Relaxed point defects in Cu2MgP2S6 (R3)

Each is one defect in a periodic cell, named by the atoms that it adds and removes. Nearby atoms may have rearranged, and its site needn't be the most stable one. Unless it was free, the lattice is the bulk crystal's, which may come from another functional.

One interstitial S atom (Cu10Mg5P10S31, charge -2), loosely relaxed in r2SCAN+rVV10:
56
Lattice="-6.1042 -3.5243 6.6085 -9.1563 5.2864 0 -6.1042 -7.0485 -6.6085" pbc="T T T"
P -9.112 -5.345 -6.528
Mg -12.103 -3.611 -5.564
P -9.069 -5.291 -4.31
Cu -15.18 -1.826 -4.072
Cu -9.158 -1.738 -4.068
P -12.367 0.053 -4.139
S -12.988 -2.009 -4.04
S -7.102 -5.18 -3.761
S -10.19 -3.683 -3.777
S -9.946 -7.043 -3.717
S -13.297 -5.178 -3.727
S -16.328 -3.683 -3.718
S -13.408 0.411 -2.409
S -11.403 -5.228 -0.69
S -11.089 -8.743 -0.556
S -17.421 -5.342 -0.582
S -17.153 -2.052 -0.641
S -14.167 -7.221 -0.519
S -14.196 -3.354 -0.459
S -11.081 -1.93 -0.481
Cu -12.244 -0.058 -0.492
S -8.287 -0.051 -0.452
S -2.155 -0.061 -0.465
S -4.966 1.781 -0.507
S -11.081 1.878 -0.461
S -8.012 3.302 -0.54
S -5.058 -2.01 -0.366
S -8.114 -3.524 -0.26
Cu -15.243 -5.299 -0.187
Cu -6.102 -0.084 -0.067
P -12.218 -3.539 0.032
Cu -9.205 -5.508 0.097
P -18.284 -3.601 0.107
S -14.442 -0.039 0.106
P -9.134 1.733 0.086
P -6.179 -3.557 0.372
Mg -12.172 -7.024 1.079
Mg -3.038 -1.813 1.24
Mg -15.485 -1.857 1.342
Mg -9.177 -1.765 1.272
S -9.946 -6.612 1.976
P -12.259 -3.505 2.288
P -9.136 1.752 2.303
Cu -12.274 0.009 2.491
Cu -8.992 -4.799 2.646
P -6.107 -3.444 2.571
Cu -6.03 0.012 2.64
S -13.07 -5.292 2.859
S -16.431 -3.426 2.931
S -13.372 -1.908 2.891
S -10.067 0.023 2.858
S -10.377 -3.189 3.027
S -13.274 1.947 3.01
S -7.209 -1.803 3.074
S -16.082 0.116 3.233
Cu -15.205 1.687 6.44

One interstitial S atom (Cu10Mg5P10S31, charge -4), loosely relaxed in r2SCAN+rVV10:
56
Lattice="-6.1042 -3.5243 6.6085 -9.1563 5.2864 0 -6.1042 -7.0485 -6.6085" pbc="T T T"
Mg -12.022 -3.618 -5.584
P -9.29 -5.522 -4.333
P -12.381 0.039 -4.159
S -13.071 -1.983 -4.131
Cu -15.265 -1.78 -4.066
Cu -9.217 -1.845 -4.148
S -13.251 -5.181 -3.816
S -7.259 -5.199 -3.803
S -10.265 -3.754 -3.738
S -16.306 -3.699 -3.636
S -10.017 -7.187 -3.205
S -13.331 0.425 -2.392
S -13.959 -7.061 -1.052
S -11.333 -5.14 -0.717
S -11.038 -8.817 -0.572
S -17.311 -5.328 -0.568
S -17.099 -2.039 -0.593
S -4.914 1.864 -0.581
S -14.131 -3.263 -0.493
Cu -12.212 0.002 -0.454
S -8.027 3.324 -0.534
Cu -15.095 -5.28 -0.392
S -11.03 -1.855 -0.421
S -8.271 -0.019 -0.411
S -2.184 0.053 -0.385
S -11.107 1.963 -0.365
S -8.095 -3.515 -0.253
S -5.058 -1.944 -0.254
P -12.168 -3.488 0.017
Cu -6.055 0.03 -0.039
P -15.108 -8.569 0.113
Cu -9.18 -5.499 0.098
P -18.239 -3.616 0.11
S -14.438 -0.029 0.08
P -9.147 1.77 0.104
P -6.166 -3.552 0.391
Mg -12.354 -7.111 0.903
Mg -9.143 -1.775 1.306
Mg -15.443 -1.873 1.354
Mg -3.085 -1.576 1.422
S -10.096 -6.679 1.888
P -12.258 -3.545 2.264
P -9.119 1.76 2.311
Cu -12.252 -0.043 2.465
P -6.126 -3.525 2.581
Cu -9.068 -4.953 2.682
S -13.122 -5.335 2.753
Cu -6.045 -0.051 2.839
S -10.052 0.017 2.849
S -16.43 -3.481 2.893
S -13.358 -1.946 2.899
S -10.376 -3.261 3.025
S -13.298 1.853 3.017
S -7.243 -1.91 3.095
S -16.126 0.016 3.191
Cu -15.257 1.684 6.469

One interstitial S atom (Cu10Mg5P10S31, charge +1, atomic moments summing to 0.8 μB), relaxed in r2SCAN+rVV10:
56
Lattice="-6.1042 -3.5243 6.6085 -9.1563 5.2864 0 -6.1042 -7.0485 -6.6085" pbc="T T T"
Mg -12.306 -3.521 -5.412
S -6.636 -6.63 -4.376
P -9.311 -5.202 -4.363
P -12.2 0.04 -4.29
Cu -9.2 -1.693 -4.106
S -10.344 -3.588 -3.765
S -9.991 -6.996 -3.7
S -13.32 -5.236 -3.714
S -7.344 -4.836 -3.727
S -4.21 -3.661 -3.748
S -16.393 -4.004 -3.458
S -12.728 -1.765 -3.535
Cu -14.746 -2.517 -2.752
S -11.351 -5.215 -0.656
S -11.128 -8.63 -0.587
S -14.22 -7.151 -0.555
S -8.061 -3.364 -0.574
S -14.21 -3.339 -0.6
S -11.091 -1.833 -0.559
S -14.422 0.037 -0.577
S -8.339 0.059 -0.56
S -2.317 0.059 -0.624
S -17.517 -5.287 -0.467
S -17.252 -1.898 -0.517
S -5.013 -1.86 -0.514
S -5.099 1.951 -0.535
S -11.163 1.947 -0.437
S -8.177 3.456 -0.379
Cu -15.316 -5.254 -0.233
Cu -9.166 -5.266 -0.229
Cu -12.24 0.023 -0.191
Cu -6.15 0.016 -0.206
Cu -12.337 -10.467 -0.001
P -12.182 -3.461 -0.05
P -6.111 -3.489 0.028
P -18.365 -3.523 0.067
P -9.213 1.766 0.126
Mg -12.167 -6.934 1.028
Mg -9.118 -1.799 1.115
Mg -15.289 -1.68 1.137
Mg -3.036 -1.686 1.229
P -12.231 -3.49 2.191
P -6.098 -3.527 2.262
P -9.168 1.576 2.359
Cu -9.158 -5.316 2.508
Cu -12.184 0.008 2.522
Cu -6.062 -0.037 2.53
S -13.107 -5.245 2.734
S -10.286 -3.433 2.776
S -16.338 -3.28 2.819
S -13.311 -1.88 2.795
S -7.185 -1.912 2.845
S -10.001 -0.203 2.846
S -16.124 0.011 2.855
S -13.305 1.888 2.853
P -9.241 -1.717 6.605

One interstitial S atom (Cu10Mg5P10S31, charge +3, atomic moments summing to 0.8 μB), relaxed in r2SCAN+rVV10:
56
Lattice="-6.1042 -3.5243 6.6085 -9.1563 5.2864 0 -6.1042 -7.0485 -6.6085" pbc="T T T"
P -9.189 -5.293 -6.572
Mg -12.246 -3.515 -5.406
P -12.173 0.046 -4.357
P -9.327 -5.27 -4.344
Cu -9.381 -1.736 -4.242
Cu -15.15 -1.8 -4.04
S -7.177 -5.175 -3.847
S -10.021 -7.039 -3.665
S -13.316 -5.127 -3.673
S -10.306 -3.662 -3.654
S -16.345 -3.62 -3.678
S -13.001 -1.687 -3.671
S -7.069 -3.451 -2.715
S -11.025 -8.76 -0.605
S -11.293 -5.199 -0.634
S -14.165 -7.224 -0.544
S -17.37 -5.335 -0.493
S -14.106 -3.33 -0.475
S -17.128 -1.951 -0.54
S -11.117 1.925 -0.477
S -5.04 1.898 -0.514
S -8.048 3.366 -0.486
S -5.053 -1.919 -0.402
S -11.032 -1.841 -0.409
S -14.393 0.016 -0.407
S -8.304 -0.007 -0.428
S -2.192 -0.01 -0.426
Cu -15.171 -5.27 -0.287
Cu -9.156 -5.426 -0.12
S -8.101 -3.487 -0.07
Cu -12.193 0.018 -0.136
Cu -6.116 -0.003 -0.074
P -18.234 -3.573 0.021
P -12.143 -3.477 0.049
P -9.168 1.766 0.105
P -6.065 -3.55 0.293
Mg -12.035 -7.059 0.864
Mg -15.239 -1.745 1.25
Mg -3.049 -1.789 1.252
Mg -9.116 -1.668 1.392
P -12.097 -3.444 2.311
P -9.155 1.793 2.337
S -13.27 -5.367 2.45
Cu -9.033 -5.218 2.546
P -6.029 -3.534 2.496
Cu -12.187 -0.033 2.621
Cu -6.124 0.014 2.632
S -10.208 -7.103 2.711
S -16.369 -3.329 2.927
S -13.274 -1.949 2.971
S -16.038 -0.017 3.042
S -10.014 0.06 2.999
S -13.233 1.871 3.023
S -10.248 -3.437 3.068
S -7.132 -1.911 3.073
Cu -6.096 -3.549 6.437

One interstitial S atom (Cu10Mg5P10S31, charge -1, atomic moments summing to 0.7 μB), relaxed in r2SCAN+rVV10:
56
Lattice="-6.1042 -3.5243 6.6085 -9.1563 5.2864 0 -6.1042 -7.0485 -6.6085" pbc="T T T"
P -9.129 -5.349 -6.524
Mg -12.13 -3.625 -5.465
P -9.072 -5.307 -4.301
P -12.299 -0.03 -4.178
Cu -15.191 -1.82 -4.065
Cu -9.111 -1.78 -4.057
S -12.998 -1.993 -3.887
S -7.104 -5.182 -3.756
S -9.939 -7.056 -3.695
S -13.287 -5.196 -3.688
S -16.323 -3.686 -3.696
S -10.174 -3.696 -3.741
S -13.311 0.721 -2.554
S -11.413 -5.224 -0.652
S -17.18 -2.055 -0.559
S -11.105 -8.759 -0.529
S -14.178 -7.232 -0.525
S -17.439 -5.368 -0.534
S -11.135 -1.889 -0.497
S -2.181 -0.063 -0.481
Cu -12.311 -0.003 -0.543
S -8.291 -0.041 -0.455
S -4.988 1.796 -0.474
S -8.007 3.316 -0.495
S -14.212 -3.369 -0.439
S -5.051 -2.015 -0.395
S -11.069 1.895 -0.436
S -8.13 -3.489 -0.306
Cu -15.252 -5.317 -0.17
S -14.514 -0.08 -0.076
Cu -6.103 -0.092 -0.091
Cu -9.222 -5.459 0.018
P -18.31 -3.636 0.115
P -12.234 -3.517 0.05
P -9.125 1.735 0.112
P -6.184 -3.571 0.301
Mg -12.219 -7.026 1.091
Mg -3.034 -1.803 1.243
Mg -9.185 -1.74 1.25
Mg -15.431 -1.848 1.368
S -9.943 -6.626 1.933
P -12.241 -3.495 2.303
P -9.126 1.748 2.332
P -6.094 -3.48 2.509
Cu -9.005 -4.824 2.64
Cu -12.237 0.002 2.572
Cu -6.024 -0.007 2.628
S -13.032 -5.289 2.881
S -16.391 -3.47 2.923
S -13.354 -1.897 2.904
S -10.04 0.012 2.889
S -10.352 -3.183 3.018
S -7.191 -1.84 3.017
S -13.272 1.925 2.975
S -16.075 0.08 3.171
Cu -15.24 1.678 6.435

One interstitial S atom (Cu10Mg5P10S31, charge -3, atomic moments summing to 0.6 μB), loosely relaxed in r2SCAN+rVV10:
56
Lattice="-6.1042 -3.5243 6.6085 -9.1563 5.2864 0 -6.1042 -7.0485 -6.6085" pbc="T T T"
P -9.089 -5.344 -6.509
Mg -12.074 -3.523 -5.544
P -9.03 -5.304 -4.298
Cu -9.182 -1.725 -4.065
P -12.481 -0.006 -4.079
Cu -15.139 -1.854 -4.033
S -7.053 -5.2 -3.759
S -10.155 -3.703 -3.755
S -12.953 -2.104 -3.832
S -9.924 -7.055 -3.72
S -13.307 -5.21 -3.714
S -16.323 -3.705 -3.726
S -10.385 0.083 -3.682
S -13.402 0.563 -2.353
S -17.123 -2.024 -0.856
S -17.427 -5.375 -0.681
S -11.406 -5.208 -0.72
S -11.067 -8.742 -0.588
S -14.144 -7.223 -0.495
S -14.219 -3.365 -0.463
S -11.095 -1.924 -0.479
Cu -12.263 -0.063 -0.501
S -8.272 -0.057 -0.453
S -4.954 1.787 -0.455
S -11.063 1.866 -0.455
S -7.996 3.306 -0.508
S -2.138 -0.062 -0.45
S -8.091 -3.502 -0.286
S -5.043 -2.016 -0.329
Cu -15.267 -5.318 -0.21
Cu -9.145 -5.494 -0.021
P -12.237 -3.54 0.021
Cu -6.089 -0.086 -0.046
P -18.219 -3.578 0.057
P -9.12 1.725 0.095
S -14.434 -0.056 0.224
P -6.173 -3.57 0.395
Mg -12.082 -7.05 1.067
Mg -3.023 -1.831 1.249
Mg -15.683 -1.864 1.281
Mg -9.189 -1.78 1.266
S -9.856 -6.563 1.861
P -12.295 -3.506 2.28
P -9.135 1.727 2.305
Cu -12.316 -0.012 2.534
Cu -9.026 -4.729 2.605
P -6.13 -3.434 2.595
Cu -6.005 0.01 2.645
S -13.08 -5.308 2.835
S -10.094 0.003 2.833
S -13.441 -1.929 2.866
S -10.424 -3.155 3.039
S -13.291 1.949 3.027
S -7.224 -1.777 3.064
S -6.977 -5.129 3.274
Cu -15.177 1.703 6.453

One interstitial S atom (Cu10Mg5P10S31, charge -5, atomic moments summing to 0.6 μB), loosely relaxed in r2SCAN+rVV10:
56
Lattice="-6.1042 -3.5243 6.6085 -9.1563 5.2864 0 -6.1042 -7.0485 -6.6085" pbc="T T T"
Mg -11.997 -3.552 -5.544
P -9.247 -5.535 -4.34
Cu -9.246 -1.824 -4.132
P -12.506 -0.016 -4.09
Cu -15.204 -1.813 -4.022
S -13.01 -2.1 -3.878
S -13.256 -5.227 -3.82
S -7.208 -5.227 -3.814
S -10.219 -3.779 -3.721
S -10.393 0.033 -3.702
S -16.301 -3.727 -3.645
S -10.006 -7.208 -3.222
S -13.345 0.602 -2.345
S -13.935 -7.065 -1.03
S -11.331 -5.114 -0.765
S -17.059 -2.022 -0.753
S -11.026 -8.823 -0.586
S -17.336 -5.36 -0.647
S -14.161 -3.283 -0.484
Cu -12.236 0.006 -0.464
S -4.914 1.866 -0.527
S -8.013 3.333 -0.494
Cu -15.131 -5.305 -0.401
S -11.053 -1.844 -0.433
S -8.265 -0.021 -0.423
S -2.171 0.056 -0.386
S -11.091 1.958 -0.362
S -8.068 -3.489 -0.294
S -5.042 -1.951 -0.232
Cu -9.112 -5.476 0
P -12.187 -3.493 -0.007
Cu -6.05 0.019 -0.029
P -15.086 -8.562 0.12
P -18.194 -3.597 0.093
P -9.136 1.765 0.113
S -14.436 -0.056 0.174
P -6.157 -3.568 0.402
Mg -12.259 -7.116 0.9
Mg -15.594 -1.89 1.331
Mg -9.158 -1.79 1.283
Mg -3.07 -1.588 1.419
S -10.013 -6.597 1.779
P -12.288 -3.542 2.247
P -9.119 1.73 2.313
Cu -12.287 -0.061 2.497
Cu -9.081 -4.856 2.629
P -6.143 -3.52 2.593
S -13.134 -5.342 2.727
Cu -6.026 -0.072 2.82
S -10.072 -0.01 2.831
S -13.419 -1.962 2.875
S -10.421 -3.212 3.032
S -13.312 1.855 3.03
S -7.261 -1.895 3.073
S -16.164 0.05 3.228
Cu -15.24 1.697 6.499

Mg in place of one Cu atom (Cu9Mg6P10S30, charge +1), relaxed in r2SCAN+rVV10:
55
Lattice="-6.1042 -3.5243 6.6085 -9.1563 5.2864 0 -6.1042 -7.0485 -6.6085" pbc="T T T"
P -9.159 -5.291 -6.497
Mg -12.225 -3.562 -5.378
P -9.165 -5.286 -4.261
P -12.215 0.005 -4.278
Cu -9.165 -1.773 -4.027
S -13.127 -1.734 -3.768
S -10.012 -7.047 -3.676
S -13.316 -5.162 -3.656
S -7.209 -5.179 -3.723
S -16.336 -3.656 -3.712
S -10.265 -3.666 -3.688
S -4.144 -3.654 -3.708
Mg -15.28 -1.763 -2.377
S -11.105 -8.662 -0.504
S -14.158 -7.194 -0.464
S -17.462 -5.301 -0.5
S -11.375 -5.279 -0.527
S -14.209 -3.375 -0.454
S -8.082 -3.37 -0.537
S -11.101 -1.894 -0.539
S -5.008 -1.914 -0.525
S -14.393 -0.026 -0.461
S -8.305 0.017 -0.473
S -2.192 0.012 -0.472
S -11.115 1.919 -0.462
S -5.01 1.893 -0.461
S -8.057 3.385 -0.455
S -17.202 -1.873 -0.42
Cu -15.279 -5.31 -0.163
Cu -9.181 -5.263 -0.172
Cu -12.186 -0.004 -0.173
Cu -6.108 -0.018 -0.148
P -12.184 -3.506 0.05
P -6.141 -3.504 0.049
P -18.325 -3.565 0.083
P -9.16 1.77 0.119
Mg -12.198 -7.06 1.202
Mg -9.158 -1.743 1.206
Mg -3.059 -1.733 1.207
Mg -15.257 -1.763 1.327
P -12.21 -3.523 2.292
P -6.103 -3.522 2.293
P -9.153 1.755 2.357
Cu -9.146 -5.283 2.584
Cu -12.187 0.002 2.571
Cu -6.091 0.006 2.591
S -13.074 -5.282 2.854
S -16.378 -3.409 2.932
S -10.261 -3.398 2.863
S -13.276 -1.902 2.911
S -7.188 -1.901 2.872
S -16.122 0.022 2.912
S -10.007 -0.009 2.922
S -13.308 1.889 2.857
Cu -6.102 -3.521 6.375

Mg in place of one Cu atom (Cu9Mg6P10S30, charge -1), loosely relaxed in r2SCAN+rVV10:
55
Lattice="-6.1042 -3.5243 6.6085 -9.1563 5.2864 0 -6.1042 -7.0485 -6.6085" pbc="T T T"
Mg -12.394 -3.595 -5.492
P -9.158 -5.324 -4.355
P -12.208 -0.008 -4.315
Cu -15.236 -1.745 -4.045
S -10.266 -3.671 -3.863
Cu -9.137 -1.784 -3.945
S -9.99 -7.083 -3.775
S -13.252 -5.179 -3.753
S -16.359 -3.615 -3.785
S -7.219 -5.148 -3.745
S -4.13 -3.667 -3.719
S -13.053 -1.758 -3.729
P -15.258 -5.283 -3.162
Mg -15.251 -5.282 -0.65
S -8.301 0.028 -0.647
S -11.097 1.891 -0.639
S -8.066 3.361 -0.62
S -11.159 -8.633 -0.49
S -14.068 -7.349 -0.531
S -17.633 -5.286 -0.524
S -11.362 -5.25 -0.529
S -8.067 -3.388 -0.504
S -14.083 -3.197 -0.518
S -17.22 -1.906 -0.501
S -5.017 -1.897 -0.499
S -11.05 -1.846 -0.524
S -2.174 -0.074 -0.53
S -14.407 0.013 -0.49
S -4.997 1.87 -0.549
Cu -9.165 -5.292 -0.183
Cu -12.199 0.036 -0.195
Cu -6.151 -0.012 -0.191
P -12.135 -3.453 0.049
P -3.057 1.659 0.032
P -18.369 -3.495 0.067
P -6.11 -3.511 0.063
P -9.164 1.751 0.248
Mg -2.974 -1.931 1.105
Mg -9.043 -1.592 1.105
Mg -12.181 -7.046 1.214
Mg -15.26 -1.695 1.225
P -12.176 -3.48 2.274
P -6.111 -3.517 2.294
Cu -9.157 -5.283 2.54
Cu -12.211 0.021 2.573
Cu -6.08 -0.022 2.555
S -13.05 -5.263 2.808
S -16.344 -3.406 2.815
S -10.23 -3.37 2.826
S -10.043 -0.031 2.842
S -6.974 -5.272 2.884
S -13.29 -1.895 2.879
S -7.199 -1.905 2.89
S -13.326 1.898 2.887
Cu -15.229 1.725 6.41

Mg in place of one Cu atom (Cu9Mg6P10S30, charge -3), loosely relaxed in r2SCAN+rVV10:
55
Lattice="-6.1042 -3.5243 6.6085 -9.1563 5.2864 0 -6.1042 -7.0485 -6.6085" pbc="T T T"
P -9.126 -5.272 -6.539
Mg -12.24 -3.567 -5.172
P -9.086 -5.287 -4.329
P -12.208 -0.169 -4.283
Cu -9.019 -1.769 -4.059
S -7.088 -5.194 -4.012
S -10.003 -7.051 -3.828
S -16.412 -3.685 -3.82
S -10.138 -3.679 -3.656
S -4.065 -3.733 -3.747
S -13.35 -5.237 -3.635
S -13.027 -1.819 -3.407
Mg -15.454 -1.653 -2.416
S -8.272 -6.522 -1.123
S -14.695 -3.386 -0.957
S -11.025 -8.668 -0.461
S -14.16 -7.159 -0.508
S -8.033 -3.104 -0.468
S -4.944 -1.87 -0.52
S -14.35 0.041 -0.52
S -2.135 0.018 -0.477
S -11.077 1.925 -0.542
S -17.635 -5.555 -0.356
Cu -15.435 -5.376 -0.399
S -11.503 -5.026 -0.377
S -4.997 1.891 -0.42
Cu -9.34 -4.85 -0.302
S -8.318 -0.035 -0.349
S -8.04 3.374 -0.329
Cu -6.107 -0.009 -0.181
S -11.137 -1.824 -0.113
Cu -12.196 0.081 -0.061
P -6.098 -3.47 0.013
P -18.184 -3.621 0.145
P -9.163 1.744 0.139
P -12.465 -3.349 0.467
Mg -15.895 -1.938 0.65
Mg -12.067 -6.941 1.105
Mg -3.026 -1.768 1.129
Mg -9.178 -1.859 1.459
P -6.041 -3.607 2.238
P -9.203 1.734 2.361
Cu -9.056 -5.364 2.492
Cu -6.089 -0.029 2.509
P -12.007 -3.548 2.57
Cu -12.192 -0.152 2.662
S -16.005 -0.128 2.711
S -16.303 -3.429 2.787
S -13.242 1.803 2.786
S -7.072 -1.985 2.94
S -12.94 -5.365 2.983
S -10.012 -0.009 3.023
S -10.041 -3.52 3.232
S -13.142 -2.03 3.322
Cu -6.048 -3.495 6.41

Mg in place of one Cu atom (Cu9Mg6P10S30, charge -2, atomic moments summing to 0.7 μB), loosely relaxed in r2SCAN+rVV10:
55
Lattice="-6.1042 -3.5243 6.6085 -9.1563 5.2864 0 -6.1042 -7.0485 -6.6085" pbc="T T T"
P -9.169 -5.264 -6.501
Mg -12.246 -3.452 -5.143
P -9.098 -5.299 -4.276
P -12.397 -0.191 -4.172
Cu -9.222 -1.738 -4.051
S -7.126 -5.213 -3.862
S -9.985 -7.057 -3.707
S -16.358 -3.724 -3.676
S -13.33 -5.245 -3.59
S -10.181 -3.701 -3.617
S -4.214 -3.712 -3.616
S -12.945 -1.944 -3.127
Mg -15.234 -1.845 -2.326
S -7.946 -6.91 -0.885
S -7.961 -3.23 -0.567
S -11.154 -8.664 -0.473
S -14.203 -7.173 -0.488
S -11.244 -5.299 -0.516
S -4.909 -1.865 -0.469
S -2.234 0.012 -0.48
Cu -9.072 -5.129 -0.355
S -14.488 -3.465 -0.431
S -10.837 -1.781 -0.436
S -14.26 0.039 -0.432
S -8.228 0.055 -0.425
S -11.046 1.962 -0.448
S -5.039 1.955 -0.371
S -17.649 -5.313 -0.327
P -12.175 -3.442 -0.27
S -8.026 3.442 -0.295
Cu -15.47 -5.394 -0.163
Cu -12.067 0.014 -0.195
Cu -6.041 0.005 -0.12
P -6.046 -3.482 0.041
P -9.114 1.783 0.171
P -18.363 -3.439 0.279
Mg -15.521 -1.821 1.11
Mg -12.132 -7.018 1.151
Mg -3.013 -1.754 1.249
Mg -9.105 -1.783 1.288
P -12.265 -3.49 2.016
P -6.099 -3.555 2.276
Cu -9.236 -5.356 2.448
P -9.164 1.707 2.397
Cu -12.215 -0.039 2.523
Cu -6.065 -0.035 2.594
S -13.116 -5.239 2.683
S -13.368 -1.914 2.723
S -7.034 -5.291 2.812
S -10.346 -3.443 2.775
S -16.492 -3.413 2.901
S -7.164 -1.936 2.919
S -10.041 -0.047 2.944
S -13.32 1.85 2.899
Cu -6.149 -3.502 6.384

Mg in place of one P atom (Cu10Mg6P9S30, charge +1, atomic moments summing to 1.5 μB), relaxed in r2SCAN+rVV10:
55
Lattice="-6.1042 -3.5243 6.6085 -9.1563 5.2864 0 -6.1042 -7.0485 -6.6085" pbc="T T T"
P -9.167 -5.282 -6.512
Mg -12.181 -3.543 -5.339
P -9.103 -5.37 -4.284
P -12.214 -0.004 -4.258
Cu -15.171 -1.89 -4.179
Cu -9.165 -1.844 -4.001
S -9.895 -7.163 -3.731
S -7.139 -5.284 -3.74
S -13.222 -5.223 -3.628
S -10.199 -3.767 -3.634
S -4.14 -3.688 -3.636
S -13.01 -1.77 -3.648
S -6.999 -1.805 -3.592
Mg -9.138 1.958 -1.783
S -11.299 1.863 -0.617
S -11.101 -8.542 -0.487
S -17.447 -5.242 -0.486
S -14.172 -3.366 -0.462
S -17.226 -1.865 -0.471
S -2.181 0.042 -0.542
S -14.562 0.052 -0.536
S -14.167 -7.168 -0.43
S -11.377 -5.25 -0.402
S -8.166 -3.311 -0.374
S -5.169 -1.798 -0.436
S -5.024 1.91 -0.442
S -7.94 3.626 -0.433
S -11.18 -1.83 -0.293
Cu -12.362 0.058 -0.253
Cu -15.267 -5.269 -0.139
Cu -9.184 -5.268 -0.122
P -18.312 -3.496 0.101
P -6.192 -3.465 0.121
Cu -6.244 0.09 0.108
P -12.245 -3.512 0.18
S -8.465 0.445 0.248
Mg -15.273 -1.757 1.148
Mg -3.037 -1.819 1.057
Mg -12.23 -7.056 1.282
Mg -9.208 -1.781 1.404
P -8.938 1.448 2.147
P -12.239 -3.596 2.421
P -6.057 -3.506 2.354
S -10.045 3.17 2.431
Cu -9.179 -5.31 2.645
Cu -12.138 -0.032 2.598
Cu -5.986 -0.064 2.758
S -16.31 -3.425 2.868
S -13.326 -1.896 2.943
S -16.132 -0.024 2.865
S -13.253 1.855 2.86
S -10.31 -3.449 3.038
S -7.148 -1.937 3.026
S -9.977 -0.053 3.088
Cu -6.072 -3.426 6.319

Mg in place of one P atom (Cu10Mg6P9S30, charge +3), loosely relaxed in r2SCAN+rVV10:
55
Lattice="-6.1042 -3.5243 6.6085 -9.1563 5.2864 0 -6.1042 -7.0485 -6.6085" pbc="T T T"
P -9.229 -5.236 -6.507
Cu -6.552 -6.164 -5.963
Mg -11.945 -3.409 -5.238
P -12.255 0.036 -4.356
P -9.142 -5.317 -4.267
Cu -9.075 -1.87 -4.105
S -7.117 -5.231 -3.846
S -9.968 -7.069 -3.66
S -13.23 -5.176 -3.697
S -4.11 -3.642 -3.67
Cu -15.148 -1.871 -3.711
S -16.336 -3.711 -3.648
S -12.969 -1.738 -3.645
S -10.142 -3.711 -3.522
S -11.146 -8.63 -0.583
S -14.135 -3.396 -0.583
S -17.253 -1.89 -0.594
S -14.309 0.086 -0.596
S -17.549 -5.284 -0.507
S -11.316 -5.253 -0.503
S -8.001 -3.341 -0.54
S -11.083 -1.876 -0.451
S -4.948 -1.845 -0.506
S -2.213 0.089 -0.486
S -10.978 1.935 -0.453
S -14.232 -7.126 -0.443
S -8.271 0.096 -0.43
S -5.094 1.984 -0.427
Cu -15.345 -5.242 -0.214
Cu -9.116 -5.243 -0.226
Cu -12.125 0.069 -0.175
Cu -6.092 0.014 -0.138
P -18.379 -3.487 0.018
P -6.047 -3.482 0.038
P -12.2 -3.514 0.057
S -8.987 1.928 0.253
Mg -15.24 -1.712 0.915
Mg -12.168 -6.938 1.17
Mg -9.127 -1.864 1.221
Mg -3.071 -1.679 1.216
P -12.196 -3.546 2.303
P -6.03 -3.49 2.283
Cu -9.186 -5.252 2.52
P -9.096 1.732 2.515
S -16.294 -3.485 2.577
Cu -6.051 -0.038 2.629
Cu -12.13 0.055 2.57
S -6.984 -5.304 2.725
S -13.298 -1.828 2.77
S -10.278 -3.371 2.95
S -7.171 -1.934 2.91
S -9.957 -0.039 2.908
S -13.269 1.902 2.917
S -13.037 -5.271 2.957
Mg -15.381 -1.966 4.219

Mg in place of one P atom (Cu10Mg6P9S30, charge -1), loosely relaxed in r2SCAN+rVV10:
55
Lattice="-6.1042 -3.5243 6.6085 -9.1563 5.2864 0 -6.1042 -7.0485 -6.6085" pbc="T T T"
P -9.162 -5.283 -6.557
Mg -12.232 -3.582 -5.392
P -9.165 -5.294 -4.315
P -12.243 -0.001 -4.246
Cu -15.274 -1.796 -4.055
S -13.426 -5.187 -3.965
Cu -9.14 -1.786 -4.036
S -16.248 -3.749 -3.95
S -10.027 -7.038 -3.719
S -7.216 -5.172 -3.71
S -10.248 -3.669 -3.708
S -13.077 -1.747 -3.67
S -4.152 -3.662 -3.645
Mg -9.167 1.775 -1.78
S -14.147 -7.179 -0.489
S -17.46 -5.274 -0.456
S -14.16 -3.401 -0.493
S -17.217 -1.905 -0.475
S -11.127 -1.914 -0.453
S -14.421 0.016 -0.476
S -2.187 0.022 -0.512
S -4.999 1.917 -0.527
S -11.11 -8.645 -0.447
S -11.353 -5.297 -0.427
S -8.07 -3.384 -0.399
S -4.998 -1.905 -0.419
Cu -15.268 -5.298 -0.211
S -8.187 3.349 -0.153
Cu -9.155 -5.298 -0.125
Cu -12.239 -0.017 -0.114
Cu -6.084 0.004 -0.113
S -8.269 0.147 -0.14
S -11.012 1.795 -0.129
P -18.314 -3.526 0.118
P -12.214 -3.529 0.109
P -6.103 -3.515 0.151
Mg -15.251 -1.76 1.132
Mg -12.24 -7.07 1.242
Mg -2.98 -1.747 1.237
Mg -9.167 -1.704 1.254
P -9.151 1.755 1.409
P -12.209 -3.552 2.355
P -6.065 -3.489 2.396
Cu -9.178 -5.284 2.634
Cu -12.148 0.011 2.589
Cu -6.116 0.041 2.568
S -9.977 0.121 2.674
S -16.326 -3.393 2.884
S -13.314 -1.87 2.888
S -16.136 -0.035 2.889
S -13.076 -5.29 2.962
S -10.277 -3.388 2.953
S -7.177 -1.896 2.962
S -13.294 1.869 2.985
Cu -6.101 -3.502 6.473
